Relaxed point defects in CaAu3Nb5Ta6O30 (R3)

Each is one defect in a periodic cell, named by the atoms that it adds and removes. Nearby atoms may have rearranged, and its site needn't be the most stable one. Unless it was free, the lattice is the bulk crystal's, which may come from another functional.

Ca in place of one Nb atom (Au9Ca4Nb14O90Ta18, charge -3), loosely relaxed in r2SCAN:
135
Lattice="-9.377 -5.4138 0 0 -10.8276 0 -3.1257 1.8046 16.4841" pbc="T T T"
O -3.017 -9.004 0.327
O -6.275 -14.358 0.371
O -9.389 -9.116 0.375
O -4.519 -7.333 1.827
O -6.993 -5.659 1.845
O -7.829 -12.69 1.931
O -3.661 -11.213 1.891
O -7.198 -8.677 1.852
O -0.81 -8.543 1.87
O -0.707 -5.876 1.94
O -4.047 -2.999 1.877
O -1.62 -2.009 1.916
Nb -9.399 -12.736 3.242
Au -6.263 -12.571 3.227
Au -4.618 -9.976 3.183
Au -1.521 -9.923 3.183
Au -9.435 -7.213 3.184
Au -3.099 -7.24 3.229
Au -1.563 -4.54 3.211
Au -4.67 -4.431 3.166
Au -7.842 -9.95 3.253
Ca -6.242 -7.24 3.311
Au -7.794 -4.482 3.251
Nb -3.197 -1.832 3.28
O -4.712 -12.542 4.547
O -8.507 -11.385 4.521
O -1.559 -7.113 4.54
O -2.402 -3.201 4.502
O -2.269 -0.47 4.496
O -8.679 -14.061 4.581
O -5.436 -8.868 4.608
O -8.049 -7.013 4.595
O -5.239 -5.704 4.574
O -3.056 -5.43 6.1
O -6.335 -10.883 6.157
O -9.435 -5.317 6.19
O -6.95 -13.139 6.515
Ta -8.316 -10.993 6.545
O -4.033 -10.476 6.533
O -10.114 -10.28 6.48
O -7.773 -9.032 6.521
Ta -5.542 -9.043 6.505
O -1.913 -9.031 6.453
O -10.168 -7.674 6.512
Ta -2.064 -7.123 6.533
Ta -8.325 -7.041 6.477
Ta -5.052 -5.619 6.469
O -6.98 -4.941 6.541
O -4.577 -3.616 6.522
Ta -2.31 -3.621 6.544
Ta -2.039 -0.126 6.524
O -4.014 -7.574 6.55
O -6.313 -7.197 6.643
Ta -8.358 -3.624 6.569
Ta -5.089 -1.585 6.607
O -9.418 -12.695 6.685
O -3.109 -1.795 6.691
O -8.017 -11.101 8.409
O -5.594 -9.232 8.44
O -2.038 -6.766 8.393
O -8.337 -6.732 8.406
O -4.828 -5.635 8.416
O -8.741 -3.793 8.417
O -2.459 -3.807 8.408
O -1.749 -0.205 8.395
O -5.198 -1.389 8.453
O -9.339 -12.616 10.108
O -6.264 -7.268 10.112
O -3.167 -1.781 10.079
Ta -8.267 -7.042 10.245
O -10.927 -14.425 10.329
Ta -8.299 -10.878 10.307
O -10.228 -10.377 10.33
O -8.022 -8.989 10.308
Ta -5.266 -9.044 10.29
O -10.224 -7.611 10.322
O -3.873 -7.643 10.306
Ta -1.952 -7.047 10.276
Ta -5.116 -5.617 10.251
O -7.035 -5.004 10.316
Ta -8.491 -3.619 10.3
Ta -2.324 -3.591 10.305
Ta -1.967 -0.165 10.292
O -3.826 -10.311 10.37
O -4.648 -3.642 10.353
O -6.966 -2.402 10.363
Ta -5.165 -1.712 10.364
O -6.274 -10.822 10.647
O -3.135 -5.428 10.727
O -9.374 -5.405 10.752
O -8.349 -11.3 12.229
O -5.641 -8.786 12.232
O -11.036 -12.39 12.259
O -7.932 -7.013 12.256
O -11.495 -5.894 12.263
O -5.222 -5.903 12.266
O -8.73 -3.346 12.259
O -2.516 -3.346 12.268
O -4.786 -1.555 12.265
Nb -6.287 -7.184 13.248
Nb -9.407 -12.656 13.296
Ca -3.133 -5.401 13.34
Ca -6.241 -10.808 13.367
Ca -9.369 -5.417 13.382
Nb -3.074 -1.797 13.35
O -10.395 -11.291 14.514
O -6.794 -8.73 14.513
O -10.885 -7.044 14.477
O -4.552 -7.009 14.483
O -7.197 -5.938 14.469
O -3.755 -3.36 14.541
O -10.002 -3.267 14.47
O -7.762 -1.531 14.482
O -4.136 -0.545 14.525
O -9.367 -5.417 15.889
O -6.227 -10.815 15.98
O -3.125 -5.412 16.118
Nb -4.175 -7.19 16.326
O -11.711 -13.197 16.35
Nb -10.471 -10.888 16.392
O -8.515 -10.363 16.436
O -4.623 -9.096 16.45
O -10.745 -8.996 16.371
Nb -7.042 -8.969 16.401
O -8.5 -7.591 16.406
Nb -7.408 -5.594 16.437
O -11.669 -5.092 16.421
O -5.59 -4.823 16.364
O -7.93 -3.566 16.382
Nb -4.112 -3.627 16.418
Nb -7.456 -1.583 16.375
Nb -4.238 -0.26 16.447
Nb -10.504 -7.022 16.474
Nb -10.176 -3.616 16.461
O -5.512 -2.198 16.452

Ca in place of one Au atom (Au8Ca4Nb15O90Ta18, charge +1), loosely relaxed in r2SCAN:
135
Lattice="-9.377 -5.4138 0 0 -10.8276 0 -3.1257 1.8046 16.4841" pbc="T T T"
O -8.488 -6.792 0.018
Nb -6.986 -5.383 0.015
O -4.727 -5.31 0.033
O -3.124 -8.993 0.343
O -9.378 -8.967 0.487
O -6.231 -3.549 0.523
O -7.906 -12.714 1.901
O -3.818 -11.161 1.878
O -0.896 -8.499 1.937
O -4.68 -7.34 1.894
O -0.7 -5.813 1.941
O -1.513 -1.834 1.882
O -7.127 -8.479 1.962
O -3.977 -3.008 1.991
O -6.72 -5.749 2.079
Au -6.335 -12.477 3.141
Nb -2.976 -1.665 3.106
Au -7.856 -9.886 3.223
Au -4.703 -9.94 3.234
Au -1.582 -9.896 3.241
Au -9.36 -7.211 3.201
Au -3.139 -7.239 3.187
Au -7.805 -4.52 3.239
Au -1.627 -4.518 3.173
Nb -9.342 -12.588 3.269
Nb -6.13 -7.309 3.303
Ca -4.793 -4.071 3.806
O -4.765 -12.559 4.415
O -2.633 -3.272 4.4
O -8.741 -14.062 4.478
O -8.529 -11.285 4.539
O -7.796 -7.159 4.473
O -1.588 -7.126 4.476
O -2.288 -0.474 4.525
O -5.563 -8.736 4.603
O -5.353 -6.039 4.554
O -9.386 -5.453 6.007
O -3.155 -5.489 6.046
O -6.284 -10.868 6.15
O -4.667 -3.742 6.27
O -6.962 -13.348 6.392
O -10.272 -7.628 6.418
Ta -8.313 -10.872 6.544
O -10.276 -10.446 6.474
O -3.79 -10.316 6.533
O -1.483 -9.054 6.482
O -8.102 -9.013 6.469
O -3.896 -7.66 6.538
Ta -1.93 -7.054 6.534
Ta -8.26 -7.045 6.511
O -7.07 -5.132 6.489
Ta -8.561 -3.686 6.528
Ta -2.383 -3.643 6.479
Ta -5.232 -1.751 6.452
Ta -5.246 -9.125 6.585
Ta -5.113 -5.772 6.573
O -3.225 -1.828 6.617
Ta -1.941 -0.251 6.551
O -9.315 -12.64 6.658
O -6.282 -7.376 6.716
O -2.528 -3.821 8.343
O -5.218 -1.468 8.33
O -7.971 -11.077 8.384
O -5.629 -9.287 8.42
O -8.358 -6.83 8.384
O -2.052 -6.812 8.392
O -4.83 -5.66 8.415
O -8.701 -3.841 8.388
O -1.677 -0.289 8.398
O -9.379 -12.663 10.064
O -6.266 -7.209 10.065
O -3.109 -1.809 10.054
Ta -2.264 -3.642 10.244
Ta -5.101 -1.619 10.236
O -10.993 -14.458 10.322
Ta -8.243 -11.013 10.281
O -10.17 -10.407 10.287
O -3.918 -10.415 10.301
O -7.874 -9.06 10.345
Ta -5.35 -9.006 10.299
O -10.158 -7.737 10.321
O -3.877 -7.729 10.326
Ta -8.282 -7.151 10.28
Ta -1.993 -7.081 10.296
Ta -5.141 -5.518 10.307
O -6.969 -4.86 10.344
Ta -8.465 -3.612 10.292
O -4.671 -3.592 10.318
O -7.022 -2.227 10.317
Ta -1.982 -0.137 10.29
O -6.246 -10.821 10.71
O -9.349 -5.433 10.661
O -3.135 -5.436 10.698
O -7.89 -6.964 12.245
O -11.434 -5.928 12.238
O -2.49 -3.379 12.231
O -4.762 -1.586 12.24
O -11.004 -12.417 12.261
O -8.349 -11.349 12.252
O -5.637 -8.75 12.257
O -5.209 -5.913 12.256
O -8.766 -3.361 12.256
Nb -3.114 -1.841 13.215
Nb -9.355 -12.645 13.311
Ca -6.262 -10.821 13.338
Nb -6.25 -7.203 13.292
Ca -9.367 -5.412 13.393
Ca -3.132 -5.432 13.386
O -10.393 -11.32 14.508
O -6.894 -8.713 14.51
O -10.911 -6.96 14.539
O -7.257 -5.892 14.532
O -3.736 -3.27 14.518
O -4.088 -0.438 14.451
O -4.661 -6.969 14.558
O -9.922 -3.299 14.604
O -7.769 -1.522 14.574
O -3.179 -5.421 16.032
O -6.226 -10.7 16.063
O -9.294 -5.41 16.099
Nb -4.22 -0.181 16.297
Nb -10.55 -11.027 16.384
O -8.605 -10.421 16.439
O -4.432 -9.031 16.4
Nb -7.267 -8.923 16.374
O -8.75 -7.784 16.416
Nb -4.218 -7.167 16.44
Nb -10.571 -6.982 16.417
Nb -7.249 -5.433 16.399
O -5.508 -4.727 16.415
Nb -3.912 -3.534 16.413
O -5.416 -2.095 16.425
O -11.605 -13.004 16.464
O -11.059 -9.009 16.451
Nb -7.389 -1.509 16.479

Ta in place of one O atom (Au9Ca3Nb15O89Ta19, charge +3), relaxed in r2SCAN:
135
Lattice="-9.377 -5.4138 0 0 -10.8276 0 -3.1257 1.8046 16.4841" pbc="T T T"
Nb -7.087 -5.396 0.009
O -9.361 -9.021 0.449
O -3.084 -9.012 0.434
O -6.231 -3.576 0.451
O -0.868 -8.521 1.921
O -7.105 -8.431 1.908
O -4.659 -7.281 1.946
O -3.991 -3.037 1.924
O -1.543 -1.914 1.903
O -7.839 -12.724 1.952
O -3.727 -11.221 1.978
O -6.912 -5.8 1.963
O -0.672 -5.802 2
Nb -9.413 -12.703 3.182
Au -6.247 -12.591 3.2
Au -7.777 -9.878 3.159
Au -4.642 -9.903 3.224
Au -1.538 -9.91 3.235
Au -9.368 -7.208 3.199
Au -7.765 -4.473 3.245
Au -4.689 -4.456 3.189
Nb -2.995 -1.87 3.218
Nb -6.175 -7.286 3.274
Au -3.093 -7.174 3.255
Au -1.582 -4.506 3.275
O -4.664 -12.471 4.444
O -8.485 -11.293 4.433
O -5.472 -8.601 4.543
O -7.794 -7.103 4.466
O -5.374 -5.859 4.486
O -2.277 -0.489 4.515
O -8.541 -13.957 4.58
O -1.518 -7.103 4.571
O -2.465 -3.228 4.592
O -6.212 -10.759 5.935
O -9.484 -5.557 5.99
O -3.217 -5.398 6.17
Ta -8.181 -10.88 6.34
O -5.181 -3.494 6.315
Ta -5.106 -12.346 6.359
O -10.151 -10.438 6.414
O -7.229 -5.064 6.416
Ta -8.76 -3.759 6.413
O -1.461 -9.07 6.507
O -7.715 -8.952 6.463
O -3.751 -7.881 6.521
Ta -2.033 -7.093 6.528
Ta -8.167 -7.024 6.516
Ta -5.214 -5.371 6.468
Ta -2.111 -3.684 6.543
O -3.933 -10.491 6.556
Ta -5.363 -9.003 6.573
O -10.124 -7.72 6.552
Ta -2.027 -0.305 6.553
O -6.149 -7.162 6.657
O -9.209 -12.644 6.837
O -3.194 -1.919 6.766
Ta -7.601 -12.801 8.268
O -5.594 -1.583 8.31
O -8.109 -10.839 8.383
O -5.606 -9.247 8.411
O -8.305 -6.79 8.395
O -2.011 -6.772 8.378
O -4.957 -5.534 8.357
O -2.491 -3.895 8.374
O -8.591 -3.808 8.412
O -1.654 -0.219 8.387
O -9.232 -12.631 9.902
O -3.208 -1.808 9.886
O -6.24 -7.277 10.072
O -10.821 -14.463 10.319
Ta -11.313 -12.506 10.258
O -10.273 -10.404 10.347
O -3.872 -10.43 10.318
Ta -5.251 -9.045 10.306
O -3.793 -7.771 10.274
O -10.27 -7.599 10.285
Ta -8.258 -7.026 10.282
Ta -5.155 -5.586 10.255
Ta -2.381 -3.626 10.254
O -6.937 -2.452 10.267
Ta -1.975 -0.241 10.282
Ta -8.365 -10.769 10.396
O -8.045 -8.938 10.439
O -7.096 -5.044 10.376
Ta -8.567 -3.699 10.43
O -4.645 -3.633 10.352
Ta -5.117 -1.655 10.364
O -6.295 -10.828 10.571
O -3.172 -5.482 10.666
O -9.405 -5.462 10.825
O -10.947 -12.4 12.199
O -8.351 -11.313 12.238
O -5.646 -8.808 12.222
O -5.231 -5.954 12.227
O -11.535 -5.939 12.237
O -2.562 -3.338 12.218
O -4.807 -1.585 12.236
O -7.901 -6.997 12.279
O -8.699 -3.32 12.292
Nb -6.274 -7.233 13.272
Ca -3.141 -5.423 13.321
Nb -3.094 -1.83 13.328
Nb -9.404 -12.618 13.393
Ca -6.265 -10.806 13.429
Ca -9.372 -5.418 13.45
O -10.416 -11.316 14.525
O -10.886 -7.002 14.515
O -4.595 -6.976 14.504
O -7.216 -5.931 14.53
O -9.969 -3.282 14.541
O -3.711 -3.344 14.55
O -7.765 -1.513 14.535
O -4.14 -0.527 14.492
O -6.805 -8.713 14.568
O -9.351 -5.4 16
O -6.233 -10.812 16.054
O -3.114 -5.418 16.123
O -11.685 -13.09 16.446
Nb -10.482 -10.977 16.437
O -4.611 -9.04 16.439
Nb -10.509 -7.055 16.426
Nb -4.252 -7.113 16.354
Nb -7.337 -5.57 16.411
O -11.683 -4.991 16.422
O -7.812 -3.588 16.435
Nb -3.98 -3.59 16.435
O -5.448 -2.231 16.447
Nb -7.385 -1.647 16.428
Nb -4.214 -0.183 16.37
O -8.59 -10.34 16.459
O -10.913 -9.007 16.455
Nb -7.109 -8.992 16.461
O -8.573 -7.637 16.461
O -5.474 -4.914 16.452

Ta in place of one O atom (Au9Ca3Nb15O89Ta19, charge +5), loosely relaxed in r2SCAN:
135
Lattice="-9.377 -5.4138 0 0 -10.8276 0 -3.1257 1.8046 16.4841" pbc="T T T"
Nb -7.429 -12.838 0.004
Nb -6.995 -5.431 0.062
O -3.058 -9.02 0.348
O -9.362 -9.034 0.517
O -6.22 -3.576 0.51
O -3.755 -11.206 1.949
O -0.878 -8.582 1.861
O -7.085 -8.441 1.906
O -4.636 -7.295 1.944
O -1.542 -1.862 1.903
O -7.86 -12.746 2.007
O -6.906 -5.832 1.984
O -0.694 -5.809 2.02
O -3.987 -3.046 1.957
Nb -9.52 -12.736 3.114
Au -7.761 -9.898 3.125
Au -6.256 -12.603 3.236
Au -4.648 -9.912 3.235
Au -1.561 -9.917 3.215
Au -9.366 -7.211 3.191
Au -7.762 -4.494 3.246
Au -4.7 -4.473 3.212
Nb -2.991 -1.848 3.201
Nb -6.161 -7.355 3.293
Au -3.091 -7.179 3.281
Au -1.597 -4.491 3.279
O -8.489 -11.295 4.408
O -4.666 -12.447 4.456
O -7.796 -7.145 4.464
O -5.374 -5.9 4.486
O -2.302 -0.468 4.519
O -8.559 -13.966 4.567
O -5.448 -8.63 4.588
O -1.508 -7.099 4.585
O -2.498 -3.22 4.585
O -9.531 -5.574 5.939
O -6.245 -10.722 6.001
Ta -8.24 -10.836 6.226
O -3.253 -5.414 6.185
Ta -5.156 -12.356 6.345
O -7.285 -5.101 6.344
Ta -8.806 -3.817 6.335
O -5.262 -3.505 6.317
O -10.204 -10.489 6.419
O -1.419 -9.067 6.503
O -7.956 -8.973 6.458
Ta -8.219 -7.047 6.49
Ta -5.266 -5.396 6.474
Ta -2.188 -3.696 6.539
O -3.922 -10.519 6.571
Ta -5.248 -8.994 6.61
O -3.697 -7.884 6.568
O -10.211 -7.691 6.552
O -6.191 -7.216 6.644
Ta -1.968 -7.054 6.557
Ta -2.058 -0.379 6.555
O -9.129 -12.653 6.824
O -3.247 -1.958 6.782
Ta -7.504 -12.74 8.348
O -8.303 -3.695 8.291
O -5.529 -1.53 8.328
O -8.012 -10.926 8.389
O -5.607 -9.231 8.423
O -8.313 -6.754 8.367
O -1.962 -6.763 8.392
O -5.018 -5.52 8.353
O -2.506 -3.92 8.368
O -1.638 -0.182 8.37
O -3.171 -1.819 9.846
O -9.222 -12.613 9.942
O -6.211 -7.248 10.067
O -6.93 -2.39 10.201
O -10.735 -14.47 10.278
Ta -11.313 -12.503 10.281
O -3.898 -10.509 10.318
O -10.271 -10.387 10.347
Ta -5.236 -9.021 10.323
O -3.701 -7.901 10.304
O -10.259 -7.586 10.265
Ta -8.232 -7.005 10.259
Ta -5.218 -5.475 10.27
Ta -2.382 -3.637 10.252
Ta -1.953 -0.273 10.263
O -8.041 -8.917 10.429
O -7.124 -4.986 10.373
O -4.65 -3.582 10.351
Ta -5.05 -1.569 10.377
Ta -8.38 -10.733 10.504
Ta -8.626 -3.661 10.502
O -6.299 -10.806 10.583
O -3.2 -5.501 10.62
O -9.396 -5.462 10.812
O -10.916 -12.402 12.193
O -5.652 -8.796 12.222
O -11.524 -5.93 12.225
O -5.245 -5.929 12.207
O -2.565 -3.344 12.2
O -4.801 -1.586 12.245
O -8.367 -11.237 12.293
O -7.891 -6.972 12.259
O -8.625 -3.303 12.3
Nb -6.285 -7.217 13.28
Ca -3.161 -5.423 13.305
Nb -3.072 -1.819 13.309
Nb -9.441 -12.603 13.493
Ca -6.247 -10.781 13.459
Ca -9.343 -5.438 13.483
O -10.435 -11.301 14.537
O -10.868 -7.044 14.499
O -4.566 -6.994 14.464
O -7.193 -5.927 14.545
O -9.982 -3.291 14.522
O -3.728 -3.34 14.53
O -7.758 -1.515 14.536
O -4.107 -0.529 14.479
O -6.825 -8.7 14.568
O -9.299 -5.426 16.003
O -6.227 -10.748 16.068
O -3.177 -5.45 16.14
Nb -4.207 -7.244 16.296
O -11.584 -13.044 16.442
O -4.405 -9.097 16.373
Nb -10.546 -7.033 16.413
Nb -7.259 -5.494 16.43
O -11.612 -5.082 16.425
Nb -3.938 -3.571 16.398
O -7.893 -3.544 16.442
O -5.419 -2.14 16.447
Nb -7.394 -1.559 16.443
Nb -4.211 -0.243 16.359
O -8.611 -10.424 16.453
O -11.016 -9.038 16.48
Nb -7.228 -8.965 16.452
O -8.681 -7.741 16.464
O -5.534 -4.737 16.468

Ta in place of one O atom (Au9Ca3Nb15O89Ta19, charge +7), loosely relaxed in r2SCAN:
135
Lattice="-9.377 -5.4138 0 0 -10.8276 0 -3.1257 1.8046 16.4841" pbc="T T T"
O -7.974 -10.82 0.025
O -1.36 -10.82 0.006
O -8.544 -6.802 0.015
O -8.54 -14.815 0.104
Nb -7.108 -5.389 0.105
Nb -1.168 -1.924 0.082
Nb -7.501 -12.815 0.277
O -6.198 -3.562 0.314
O -3.141 -9.103 0.367
O -9.401 -8.996 0.46
O -3.987 -3.126 1.827
O -3.903 -11.278 1.9
O -0.905 -8.491 1.943
O -4.685 -7.306 1.874
O -0.654 -5.889 1.859
O -7.117 -8.397 1.968
O -6.844 -5.753 1.975
O -1.643 -1.945 1.987
O -7.845 -12.737 2.092
Au -1.535 -4.552 3.099
Au -4.684 -9.95 3.242
Au -7.802 -9.871 3.179
Au -1.59 -9.95 3.209
Au -9.399 -7.16 3.189
Au -3.177 -7.17 3.227
Au -7.825 -4.493 3.248
Au -4.692 -4.477 3.173
Nb -6.107 -7.333 3.322
Nb -3.307 -1.815 3.271
Au -6.272 -12.701 3.369
Nb -9.685 -12.578 3.381
O -8.5 -11.327 4.415
O -7.782 -7.086 4.427
O -2.42 -3.285 4.432
O -8.796 -14.011 4.468
O -5.352 -5.857 4.525
O -2.321 -0.539 4.473
O -5.446 -8.634 4.59
O -4.707 -1.731 4.612
O -1.75 -7.112 4.663
O -9.429 -5.392 6.019
O -6.237 -10.834 6.056
O -3.142 -5.425 6.244
Ta -8.199 -11.02 6.4
O -9.986 -10.182 6.367
O -10.145 -7.568 6.411
Ta -8.189 -6.969 6.377
Ta -2.086 -3.641 6.368
Ta -8.664 -14.394 6.484
O -7.155 -12.974 6.469
O -7.687 -9.015 6.457
Ta -5.182 -5.421 6.52
O -7.186 -5.009 6.49
Ta -2.009 -0.264 6.539
O -9.488 -12.556 6.631
O -3.953 -10.496 6.566
O -1.517 -9.075 6.568
O -5.002 -3.568 6.564
Ta -5.137 -1.594 6.636
Ta -5.478 -9.063 6.665
O -3.867 -7.891 6.712
O -6.215 -7.177 6.676
Ta -2.144 -7.175 6.719
O -3.144 -1.928 6.686
O -8.386 -6.855 8.328
O -2.379 -3.855 8.331
O -8.065 -11.092 8.371
O -4.871 -5.692 8.413
O -8.769 -3.67 8.421
O -1.718 -0.299 8.434
O -5.669 -9.273 8.523
O -5.199 -1.33 8.496
O -1.931 -6.804 8.596
O -6.293 -7.318 10.147
Ta -8.204 -6.986 10.116
Ta -2.434 -3.635 10.12
O -3.138 -1.814 10.147
Ta -8.127 -11.073 10.171
O -7.08 -5.064 10.234
Ta -5.132 -5.67 10.262
Ta -8.538 -3.666 10.26
O -4.663 -3.675 10.3
O -7.037 -2.321 10.306
Ta -5.16 -1.766 10.35
Ta -1.975 -0.131 10.312
O -10.833 -14.405 10.437
O -10.192 -10.377 10.435
O -3.78 -10.26 10.391
O -8.05 -9.082 10.397
Ta -5.23 -9.052 10.379
O -10.139 -7.795 10.393
O -3.883 -7.601 10.433
Ta -11.326 -12.425 10.477
O -9.293 -12.602 10.616
O -6.25 -10.864 10.744
O -9.355 -5.472 10.706
O -3.169 -5.388 10.824
Ta -9.433 -9.026 11.976
O -5.692 -8.807 12.268
O -11.445 -5.966 12.254
O -5.418 -5.939 12.252
O -8.554 -3.537 12.345
O -4.745 -1.617 12.271
O -11.307 -8.895 12.398
O -8.347 -7.475 12.385
O -11.011 -12.246 12.518
O -8.587 -10.694 12.454
Nb -9.278 -12.881 13.22
Ca -3.357 -5.394 13.332
Nb -6.192 -7.281 13.415
Nb -3.165 -1.653 13.43
Ca -6.231 -10.791 13.482
Ca -9.409 -5.461 13.483
O -3.713 -3.31 14.416
O -7.845 -1.477 14.434
O -4.653 -7.122 14.493
O -7.301 -5.997 14.461
O -10.035 -3.141 14.524
O -4.063 -0.436 14.544
O -6.951 -8.786 14.563
O -10.857 -7.004 14.567
O -3.001 -5.497 15.781
O -9.355 -5.318 15.996
O -6.279 -10.816 16.052
O -8.859 -10.246 16.294
Nb -3.902 -3.607 16.337
O -5.381 -2.258 16.329
Nb -7.372 -9.035 16.42
Nb -7.326 -5.643 16.383
O -5.348 -5.086 16.358
O -7.626 -3.636 16.364
Nb -7.315 -1.756 16.362
O -8.663 -7.561 16.475
Nb -4.262 -7.086 16.481
Nb -10.591 -6.954 16.462

Ta in place of one O atom (Au9Ca3Nb15O89Ta19, charge +4, atomic moments summing to 0.7 μB), loosely relaxed in r2SCAN:
135
Lattice="-9.377 -5.4138 0 0 -10.8276 0 -3.1257 1.8046 16.4841" pbc="T T T"
Nb -6.996 -5.425 0.046
O -3.066 -9.015 0.358
O -9.359 -9.022 0.517
O -6.218 -3.576 0.503
O -3.745 -11.206 1.949
O -0.874 -8.553 1.873
O -7.087 -8.446 1.911
O -4.641 -7.289 1.937
O -1.53 -1.855 1.901
O -7.851 -12.738 1.992
O -6.909 -5.821 1.979
O -0.682 -5.808 2.021
O -3.976 -3.04 1.954
Nb -9.478 -12.728 3.148
Au -7.764 -9.896 3.146
Au -6.248 -12.598 3.221
Au -4.637 -9.905 3.226
Au -1.553 -9.903 3.216
Au -9.357 -7.201 3.195
Au -4.692 -4.466 3.205
Nb -2.974 -1.851 3.206
Nb -6.17 -7.339 3.285
Au -3.091 -7.167 3.267
Au -7.764 -4.489 3.252
Au -1.578 -4.49 3.278
O -4.654 -12.447 4.437
O -8.481 -11.302 4.428
O -7.788 -7.137 4.47
O -5.377 -5.883 4.482
O -2.286 -0.466 4.512
O -8.563 -13.971 4.573
O -5.437 -8.61 4.568
O -1.513 -7.093 4.578
O -2.476 -3.218 4.584
O -6.216 -10.711 5.955
O -9.505 -5.58 5.955
O -3.238 -5.412 6.177
Ta -5.132 -12.334 6.332
Ta -8.197 -10.857 6.282
O -5.228 -3.494 6.3
O -10.182 -10.478 6.426
O -7.259 -5.09 6.383
Ta -8.789 -3.81 6.374
O -1.432 -9.071 6.499
O -7.867 -8.964 6.488
O -3.705 -7.884 6.547
Ta -8.192 -7.05 6.51
Ta -5.246 -5.379 6.468
Ta -2.157 -3.701 6.54
O -3.915 -10.512 6.566
Ta -5.273 -8.992 6.598
O -10.182 -7.701 6.56
O -6.165 -7.195 6.646
Ta -1.978 -7.068 6.551
Ta -2.035 -0.365 6.553
O -9.149 -12.657 6.819
O -3.224 -1.947 6.766
Ta -7.539 -12.798 8.251
O -5.548 -1.561 8.301
O -8.057 -10.923 8.403
O -5.6 -9.233 8.418
O -8.308 -6.765 8.386
O -1.985 -6.773 8.389
O -5.007 -5.517 8.354
O -2.506 -3.915 8.369
O -8.475 -3.754 8.371
O -1.644 -0.194 8.377
O -9.255 -12.62 9.939
O -3.19 -1.826 9.859
O -6.223 -7.258 10.074
O -6.956 -2.389 10.192
O -10.769 -14.477 10.304
Ta -11.315 -12.504 10.282
O -3.906 -10.507 10.307
Ta -5.239 -9.024 10.319
O -3.719 -7.888 10.304
O -10.271 -7.593 10.275
Ta -8.247 -7.021 10.275
Ta -5.22 -5.491 10.267
Ta -2.389 -3.642 10.251
Ta -1.967 -0.274 10.269
Ta -8.375 -10.762 10.446
O -10.277 -10.391 10.357
O -8.059 -8.931 10.431
O -7.123 -4.995 10.384
O -4.668 -3.594 10.352
Ta -5.089 -1.587 10.353
Ta -8.63 -3.67 10.47
O -6.301 -10.801 10.585
O -3.205 -5.501 10.624
O -9.405 -5.468 10.818
O -10.939 -12.401 12.206
O -5.648 -8.795 12.227
O -11.535 -5.934 12.231
O -5.241 -5.937 12.216
O -2.578 -3.35 12.206
O -4.811 -1.587 12.231
O -8.359 -11.287 12.26
O -7.895 -6.981 12.272
O -8.654 -3.306 12.297
Nb -6.279 -7.219 13.286
Ca -3.157 -5.426 13.321
Nb -3.097 -1.825 13.303
Ca -6.259 -10.785 13.434
Nb -9.422 -12.609 13.452
Ca -9.351 -5.427 13.47
O -10.421 -11.304 14.533
O -10.882 -7.034 14.502
O -4.577 -6.986 14.485
O -7.197 -5.923 14.548
O -9.969 -3.288 14.532
O -3.731 -3.331 14.54
O -7.756 -1.506 14.539
O -4.122 -0.521 14.476
O -6.824 -8.704 14.572
O -9.298 -5.427 16.011
O -6.225 -10.744 16.075
O -3.171 -5.445 16.127
Nb -4.209 -7.23 16.321
O -11.589 -13.039 16.447
O -4.413 -9.085 16.382
Nb -10.546 -7.031 16.409
Nb -7.256 -5.486 16.43
O -11.616 -5.069 16.418
Nb -3.93 -3.568 16.418
O -7.88 -3.54 16.442
O -5.415 -2.138 16.448
Nb -7.391 -1.556 16.441
Nb -4.211 -0.234 16.356
Nb -10.55 -11.035 16.47
O -8.607 -10.422 16.458
O -11.021 -9.033 16.475
Nb -7.226 -8.963 16.458
O -8.687 -7.75 16.461
O -5.524 -4.743 16.472
